Relaxed surfaces of Ta2O5 (C2/m)

Miller indices refer to the conventional cell with roughly a = 13.0 Å, b = 3.8 Å, c = 3.9 Å, beta = 90.5°. A slab's termination, or an adsorbate's site, needn't be the most stable one. Unless it was free, the lattice is the bulk crystal's, which may come from another functional.

A (100) slab (40 O and 16 Ta atoms), relaxed in r2SCAN:
56
Lattice="0 7.7571 0 -7.6724 -3.8786 0 0 0 26.2118" pbc="T T F"
O -5.766 -1.938 7.579
O -3.845 0.012 7.647
O -0.009 0.013 7.645
O -5.766 1.941 7.579
O -1.93 1.942 7.577
O -3.846 3.891 7.646
O -0.009 3.891 7.646
O -1.93 5.82 7.579
Ta -5.755 -0.042 7.989
Ta -1.919 -0.038 7.989
Ta -5.755 3.836 7.989
Ta -1.919 3.84 7.987
O -5.759 -0.037 9.866
O -1.921 -0.032 9.866
O -5.759 3.843 9.866
O -1.922 3.845 9.866
O -5.769 -1.953 11.806
Ta -5.765 0.079 11.76
Ta -1.929 0.082 11.761
O -5.768 1.925 11.805
O -1.932 1.927 11.811
Ta -5.766 3.957 11.761
Ta -1.929 3.96 11.759
O -1.932 5.805 11.81
O -3.848 -0.043 12.275
O -3.848 3.837 12.275
O -0.012 3.837 12.275
O -0.012 7.714 12.276
O -5.771 -0.072 13.949
O -1.935 -0.071 13.95
O -5.771 3.806 13.948
O -1.935 3.807 13.949
O -3.878 1.839 14.415
O -0.038 1.838 14.417
O -3.879 5.718 14.416
O -0.038 5.717 14.417
Ta -3.842 -0.194 14.464
Ta -3.842 3.685 14.463
Ta -0.006 3.684 14.462
Ta -0.006 7.562 14.464
O -7.672 -0.081 16.358
O -3.828 -0.079 16.358
O -7.671 3.798 16.358
O -3.83 3.799 16.358
Ta -3.837 -0.075 18.236
Ta -3.837 3.803 18.236
Ta -0.001 3.8 18.234
Ta -0.001 7.679 18.236
O -7.659 -2.066 18.646
O -5.745 -0.138 18.575
O -1.909 -0.138 18.581
O -7.659 1.813 18.646
O -3.823 1.814 18.647
O -5.745 3.741 18.576
O -1.909 3.741 18.58
O -3.823 5.692 18.646

A (100) slab with H2O added as an adsorbate (2 H, 41 O and 16 Ta atoms), relaxed in r2SCAN with the first 16 atoms held:
59
Lattice="0 7.7571 0 -7.6724 -3.8786 0 0 0 26.2118" pbc="T T F"
O -5.756 -1.991 6.396
O -3.838 -0.056 6.353
O -5.756 1.887 6.395
O -1.92 1.886 6.397
O -3.838 3.822 6.353
O -0.001 3.822 6.354
O -1.92 5.765 6.396
O -0.002 7.701 6.355
Ta -5.756 -0.034 6.732
Ta -1.919 -0.04 6.732
Ta -5.756 3.844 6.732
Ta -1.919 3.838 6.732
O -5.753 -0.037 8.608
O -1.919 -0.041 8.608
O -5.753 3.841 8.608
O -1.918 3.838 8.609
Ta -5.758 0.079 10.501
Ta -1.912 0.077 10.505
Ta -5.772 3.957 10.504
Ta -1.924 3.957 10.501
O -5.755 -1.957 10.555
O -5.753 1.922 10.555
O -1.936 1.921 10.555
O -1.939 5.799 10.556
O -3.839 -0.047 11.022
O -3.847 3.831 11.02
O -0.006 3.833 11.008
O -0.007 7.71 11.01
O -5.764 -0.075 12.679
O -1.92 -0.075 12.703
O -5.767 3.803 12.697
O -1.921 3.801 12.679
O -0.008 1.837 13.147
Ta -3.843 -0.206 13.186
O -3.843 1.832 13.169
Ta -3.843 3.672 13.18
Ta -0.005 3.685 13.195
O -3.841 5.711 13.161
O -0.01 5.715 13.153
Ta -0.006 7.565 13.254
O -3.91 -0.087 15.087
O -3.8 3.804 15.079
O 0 3.789 15.098
O -0.001 7.668 15.13
Ta -3.831 3.802 16.945
Ta -3.87 -0.079 16.954
Ta -0.011 3.791 16.971
Ta -0.027 7.667 17.052
O -1.951 -0.042 17.246
O -5.731 3.828 17.259
O -1.912 3.829 17.343
O -7.669 -1.98 17.417
O -5.772 -0.044 17.377
O -3.842 1.887 17.369
O -0.002 5.749 17.419
O -3.842 5.767 17.382
O -7.565 3.819 19.344
H -7.023 -3.162 19.531
H -7.023 3.044 19.539

A (100) slab with H2O added as an adsorbate (2 H, 41 O and 16 Ta atoms), relaxed in r2SCAN with the first 16 atoms held:
59
Lattice="0 7.7571 0 -7.6724 -3.8786 0 0 0 26.2118" pbc="T T F"
O -5.756 -1.991 6.396
O -3.838 -0.056 6.353
O -5.756 1.887 6.395
O -1.92 1.886 6.397
O -3.838 3.822 6.353
O -0.001 3.822 6.354
O -1.92 5.765 6.396
O -0.002 7.701 6.355
Ta -5.756 -0.034 6.732
Ta -1.919 -0.04 6.732
Ta -5.756 3.844 6.732
Ta -1.919 3.838 6.732
O -5.753 -0.037 8.608
O -1.919 -0.041 8.608
O -5.753 3.841 8.608
O -1.918 3.838 8.609
O -5.802 -1.945 10.548
Ta -5.773 0.117 10.487
Ta -1.967 0.063 10.518
O -1.947 1.909 10.546
O -5.804 1.955 10.467
Ta -1.91 3.941 10.517
Ta -5.775 3.975 10.511
O -1.959 5.785 10.544
O -3.865 -0.046 11.054
O -3.858 3.81 11.051
O -0.023 3.835 11.059
O -0.032 7.686 11.055
O -5.78 0.125 12.513
O -1.968 -0.115 12.698
O -5.778 3.796 12.706
O -1.915 3.779 12.701
O -0.041 1.818 13.135
O -3.831 5.7 13.134
Ta -3.82 3.641 13.169
Ta -0.076 7.517 13.172
Ta -7.589 -0.247 13.27
Ta -3.982 -0.245 13.278
O -3.857 1.812 13.264
O -0.003 5.693 13.301
H -5.776 -1.835 14.531
O -5.775 -0.872 14.552
O -3.362 0.007 15.137
O 0.001 0.021 15.122
O -3.911 3.883 15.118
O -0.538 3.852 15.133
H -5.783 -0.461 15.971
O -5.787 0.058 16.858
Ta -3.662 0.051 16.937
Ta -0.241 3.917 16.932
Ta -7.664 -3.851 16.973
Ta -3.916 3.913 16.97
O -3.896 -1.857 17.319
O -0.022 2.014 17.336
O -0.014 5.837 17.342
O -3.876 1.968 17.362
O -5.789 3.934 17.43
O -1.861 0.037 17.534
O -2.044 3.955 17.523

A (100) slab with H2O added as an adsorbate (2 H, 41 O and 16 Ta atoms), relaxed in r2SCAN with the first 16 atoms held:
59
Lattice="0 7.7571 0 -7.6724 -3.8786 0 0 0 26.2118" pbc="T T F"
O -5.756 -1.991 6.396
O -3.838 -0.056 6.353
O -5.756 1.887 6.395
O -1.92 1.886 6.397
O -3.838 3.822 6.353
O -0.001 3.822 6.354
O -1.92 5.765 6.396
O -0.002 7.701 6.355
Ta -5.756 -0.034 6.732
Ta -1.919 -0.04 6.732
Ta -5.756 3.844 6.732
Ta -1.919 3.838 6.732
O -5.753 -0.037 8.608
O -1.919 -0.041 8.608
O -5.753 3.841 8.608
O -1.918 3.838 8.609
O -5.427 1.958 10.442
O -5.46 -1.945 10.522
Ta -5.608 0.119 10.482
Ta -1.808 0.06 10.517
O -1.611 1.906 10.515
Ta -1.751 3.941 10.511
Ta -5.617 3.973 10.505
O -1.624 5.792 10.51
O -7.483 -0.033 11.05
O -3.657 -0.042 11.065
O -7.49 3.804 11.058
O -3.643 3.829 11.057
O -5.585 0.136 12.513
O -1.765 -0.113 12.693
O -5.575 3.798 12.703
O -1.709 3.783 12.689
O -7.498 -2.06 13.128
O -3.602 5.713 13.137
O -3.627 1.821 13.245
Ta -7.555 3.641 13.172
Ta -3.624 3.648 13.163
Ta -7.4 -0.245 13.262
Ta -3.793 -0.238 13.284
O -7.46 1.818 13.311
H -5.569 -1.852 14.504
O -5.565 -0.889 14.553
O -3.177 0.046 15.136
O -0.347 3.836 15.125
O -7.502 3.899 15.122
O -3.723 3.897 15.114
H -5.588 -0.492 15.972
O -5.6 0.052 16.848
Ta -3.479 0.096 16.937
Ta -0.054 3.892 16.926
Ta -7.481 3.88 16.972
Ta -3.73 3.959 16.964
O -7.508 -1.862 17.342
O -3.713 -1.852 17.312
O -7.494 1.955 17.338
O -3.693 1.976 17.366
O -5.605 3.934 17.421
O -1.677 0.037 17.533
O -1.856 3.954 17.515

A (100) slab with H2O added as an adsorbate (2 H, 41 O and 16 Ta atoms), relaxed in r2SCAN with the first 16 atoms held:
59
Lattice="0 7.7571 0 -7.6724 -3.8786 0 0 0 26.2118" pbc="T T F"
O -5.756 -1.991 6.396
O -3.838 -0.056 6.353
O -5.756 1.887 6.395
O -1.92 1.886 6.397
O -3.838 3.822 6.353
O -0.001 3.822 6.354
O -1.92 5.765 6.396
O -0.002 7.701 6.355
Ta -5.756 -0.034 6.732
Ta -1.919 -0.04 6.732
Ta -5.756 3.844 6.732
Ta -1.919 3.838 6.732
O -5.753 -0.037 8.608
O -1.919 -0.041 8.608
O -5.753 3.841 8.608
O -1.918 3.838 8.609
O -5.749 -1.959 10.546
Ta -5.75 0.064 10.502
Ta -1.904 0.062 10.506
O -5.742 1.919 10.546
O -1.921 1.918 10.547
Ta -5.767 3.942 10.505
Ta -1.921 3.942 10.502
O -1.927 5.796 10.547
O -7.671 -0.042 11.013
O -3.83 -0.048 11.026
O -7.671 3.825 11.015
O -3.84 3.832 11.024
O -5.755 -0.07 12.682
O -1.909 -0.072 12.705
O -5.76 3.807 12.7
O -1.916 3.809 12.683
O -7.671 -2.036 13.152
Ta -3.833 -0.186 13.19
O -7.671 1.842 13.185
O -3.831 1.842 13.17
Ta -3.839 3.693 13.19
Ta 0.001 3.701 13.192
O -3.833 5.72 13.173
Ta -7.669 3.704 13.263
O -3.883 -0.069 15.092
O -7.654 3.809 15.142
O -3.819 3.805 15.091
O -0.002 3.77 15.096
Ta -3.861 -0.068 16.958
Ta -3.826 3.809 16.958
Ta -0.006 3.767 16.966
Ta -0.019 7.627 17.064
O -1.933 -0.044 17.303
O -7.66 1.87 17.326
O -3.819 1.89 17.316
O -3.832 5.774 17.31
O -7.667 -1.972 17.372
O -5.76 -0.036 17.381
O -5.716 3.829 17.354
O -1.906 3.845 17.373
O -7.584 -3.798 19.355
H -7.651 -2.83 19.368
H -6.649 3.772 19.509

A (100) slab with NH3 added as an adsorbate (3 H, 1 N, 40 O and 16 Ta atoms), relaxed in r2SCAN with the first 16 atoms held:
60
Lattice="0 7.7571 0 -7.6724 -3.8786 0 0 0 26.2118" pbc="T T F"
O -5.756 -1.991 6.396
O -3.838 -0.056 6.353
O -5.756 1.887 6.395
O -1.92 1.886 6.397
O -3.838 3.822 6.353
O -0.001 3.822 6.354
O -1.92 5.765 6.396
O -0.002 7.701 6.355
Ta -5.756 -0.034 6.732
Ta -1.919 -0.04 6.732
Ta -5.756 3.844 6.732
Ta -1.919 3.838 6.732
O -5.753 -0.037 8.608
O -1.919 -0.041 8.608
O -5.753 3.841 8.608
O -1.918 3.838 8.609
Ta -5.744 0.079 10.501
Ta -1.895 0.079 10.505
Ta -5.765 3.958 10.505
Ta -1.915 3.959 10.502
O -5.726 -1.955 10.555
O -5.722 1.922 10.555
O -1.921 1.922 10.554
O -1.927 5.8 10.555
O -7.663 -0.043 11.003
O -3.821 -0.045 11.029
O -7.664 3.83 11.003
O -3.833 3.831 11.028
O -5.748 -0.077 12.68
O -1.904 -0.077 12.702
O -5.757 3.802 12.702
O -1.91 3.799 12.679
O -0.004 1.833 13.135
O -0.005 5.712 13.15
Ta -7.658 -0.197 13.187
Ta -3.817 -0.206 13.184
O -3.843 1.832 13.188
Ta -3.828 3.671 13.18
O -3.841 5.711 13.181
Ta -7.66 3.683 13.275
O -7.64 -0.099 15.087
O -3.835 -0.08 15.091
O -7.658 3.786 15.143
O -3.78 3.808 15.085
Ta -3.795 3.81 16.948
Ta -7.645 -0.1 16.959
Ta -3.824 -0.071 16.955
Ta -7.648 3.769 17.09
O -1.926 -0.026 17.32
O -5.709 3.847 17.294
O -1.889 3.849 17.338
O -7.653 -1.957 17.418
O -5.739 -0.027 17.354
O -7.656 1.869 17.417
O -3.82 1.904 17.379
O -3.819 5.779 17.387
N -7.594 3.818 19.395
H -7.201 -3.06 19.707
H -7.022 3.049 19.724
H -0.859 -0.161 19.765

A (100) slab with NH3 added as an adsorbate (3 H, 1 N, 40 O and 16 Ta atoms), relaxed in r2SCAN with the first 16 atoms held:
60
Lattice="0 7.7571 0 -7.6724 -3.8786 0 0 0 26.2118" pbc="T T F"
O -5.756 -1.991 6.396
O -3.838 -0.056 6.353
O -5.756 1.887 6.395
O -1.92 1.886 6.397
O -3.838 3.822 6.353
O -0.001 3.822 6.354
O -1.92 5.765 6.396
O -0.002 7.701 6.355
Ta -5.756 -0.034 6.732
Ta -1.919 -0.04 6.732
Ta -5.756 3.844 6.732
Ta -1.919 3.838 6.732
O -5.753 -0.037 8.608
O -1.919 -0.041 8.608
O -5.753 3.841 8.608
O -1.918 3.838 8.609
Ta -5.8 0.079 10.497
Ta -1.933 0.076 10.506
O -2.09 1.918 10.538
Ta -5.837 3.956 10.507
Ta -1.965 3.957 10.499
O -2.093 5.8 10.539
O -5.827 -1.954 10.56
O -5.82 1.924 10.562
O -0.066 3.843 10.987
O -0.067 7.716 10.965
O -3.901 -0.049 11.055
O -3.919 3.832 11.051
O -1.978 3.798 12.639
O -5.836 -0.069 12.67
O -1.979 -0.071 12.721
O -5.842 3.811 12.738
O -0.14 1.86 13.145
Ta -3.879 3.67 13.147
Ta -3.873 -0.209 13.153
Ta -0.04 3.733 13.192
O -0.144 5.727 13.166
O -4.003 1.836 13.261
O -3.997 5.714 13.257
Ta -0.041 7.611 13.388
O -3.504 3.808 15.041
O -7.63 -0.085 15.11
O -3.936 -0.08 15.091
O -0.033 7.683 15.203
Ta -3.91 -0.098 16.927
Ta -3.681 3.8 16.871
Ta -7.63 -0.091 16.97
O -5.585 3.936 16.994
O -3.77 1.951 17.318
Ta -7.442 3.762 17.321
O -3.703 5.836 17.324
O -7.619 -1.915 17.432
O -5.723 0.023 17.426
O -1.937 0.216 17.37
O -1.82 3.883 17.416
H -1.915 1.174 17.549
O -7.625 1.902 17.452
N -7.36 3.871 19.301
H -7.292 -3.023 19.818
H -7.418 3.077 19.921

A (100) slab with NH3 added as an adsorbate (3 H, 1 N, 40 O and 16 Ta atoms), relaxed in r2SCAN with the first 16 atoms held:
60
Lattice="0 7.7571 0 -7.6724 -3.8786 0 0 0 26.2118" pbc="T T F"
O -5.756 -1.991 6.396
O -3.838 -0.056 6.353
O -5.756 1.887 6.395
O -1.92 1.886 6.397
O -3.838 3.822 6.353
O -0.001 3.822 6.354
O -1.92 5.765 6.396
O -0.002 7.701 6.355
Ta -5.756 -0.034 6.732
Ta -1.919 -0.04 6.732
Ta -5.756 3.844 6.732
Ta -1.919 3.838 6.732
O -5.753 -0.037 8.608
O -1.919 -0.041 8.608
O -5.753 3.841 8.608
O -1.918 3.838 8.609
O -5.742 -1.959 10.546
Ta -5.748 0.065 10.502
Ta -1.902 0.063 10.506
O -5.739 1.919 10.547
O -1.926 1.918 10.546
Ta -5.769 3.943 10.506
Ta -1.921 3.942 10.502
O -1.929 5.796 10.547
O -7.671 -0.045 11.01
O -3.83 -0.048 11.029
O -7.671 3.831 11.008
O -3.84 3.831 11.028
O -5.753 -0.07 12.682
O -1.911 -0.068 12.704
O -5.761 3.811 12.704
O -1.917 3.808 12.681
Ta -7.669 -0.17 13.189
Ta -3.829 -0.186 13.189
O -3.842 1.842 13.181
O -0.002 1.848 13.158
Ta -3.838 3.692 13.187
O -3.838 5.721 13.181
O -0.003 5.724 13.162
Ta -7.67 3.708 13.272
O -7.662 -0.077 15.094
O -3.865 -0.075 15.097
O -3.788 3.804 15.092
O 0 7.671 15.141
Ta -7.666 -0.086 16.962
Ta -3.848 -0.074 16.96
Ta -3.811 3.804 16.955
Ta -7.668 3.789 17.086
O -7.664 -1.99 17.326
O -1.943 -0.066 17.349
O -7.664 1.854 17.341
O -3.827 1.873 17.322
O -5.716 3.812 17.326
O -3.83 5.751 17.323
O -5.756 -0.064 17.403
O -1.899 3.815 17.391
N -7.601 3.846 19.392
H -6.994 -3.15 19.67
H -7.229 2.972 19.744
H -0.854 0.119 19.772

A (100) slab (40 O and 16 Ta atoms), relaxed in r2SCAN with the first 16 atoms held:
56
Lattice="0 7.7571 0 -7.6724 -3.8786 0 0 0 26.2118" pbc="T T F"
O -5.756 -1.991 6.396
O -3.838 -0.056 6.353
O -5.756 1.887 6.395
O -1.92 1.886 6.397
O -3.838 3.822 6.353
O -0.001 3.822 6.354
O -1.92 5.765 6.396
O -0.002 7.701 6.355
Ta -5.756 -0.034 6.732
Ta -1.919 -0.04 6.732
Ta -5.756 3.844 6.732
Ta -1.919 3.838 6.732
O -5.753 -0.037 8.608
O -1.919 -0.041 8.608
O -5.753 3.841 8.608
O -1.918 3.838 8.609
O -5.753 -1.96 10.546
Ta -5.754 0.064 10.504
Ta -1.918 0.063 10.504
O -5.754 1.919 10.546
O -1.918 1.918 10.546
Ta -5.754 3.943 10.504
Ta -1.918 3.942 10.504
O -1.918 5.796 10.546
O -3.836 -0.047 11.021
O -3.836 3.832 11.021
O 0.001 3.831 11.02
O 0.001 7.709 11.02
O -5.754 -0.07 12.692
O -1.918 -0.07 12.691
O -5.754 3.809 12.691
O -1.918 3.808 12.692
Ta -7.671 -0.182 13.208
Ta -3.835 -0.18 13.208
O -3.838 1.844 13.168
O -0.002 1.842 13.165
Ta -7.671 3.697 13.207
Ta -3.835 3.699 13.208
O -3.838 5.722 13.168
O -0.002 5.72 13.164
O -7.669 -0.08 15.103
O -3.833 -0.077 15.104
O -7.669 3.798 15.103
O -3.833 3.802 15.104
Ta -7.669 -0.084 16.98
Ta -3.832 -0.075 16.98
Ta -7.669 3.794 16.98
Ta -3.833 3.804 16.98
O -7.668 -2.006 17.316
O -7.668 1.873 17.316
O -3.832 1.874 17.316
O -3.832 5.753 17.316
O -5.75 -0.063 17.359
O -1.914 -0.062 17.358
O -5.75 3.816 17.358
O -1.913 3.816 17.359
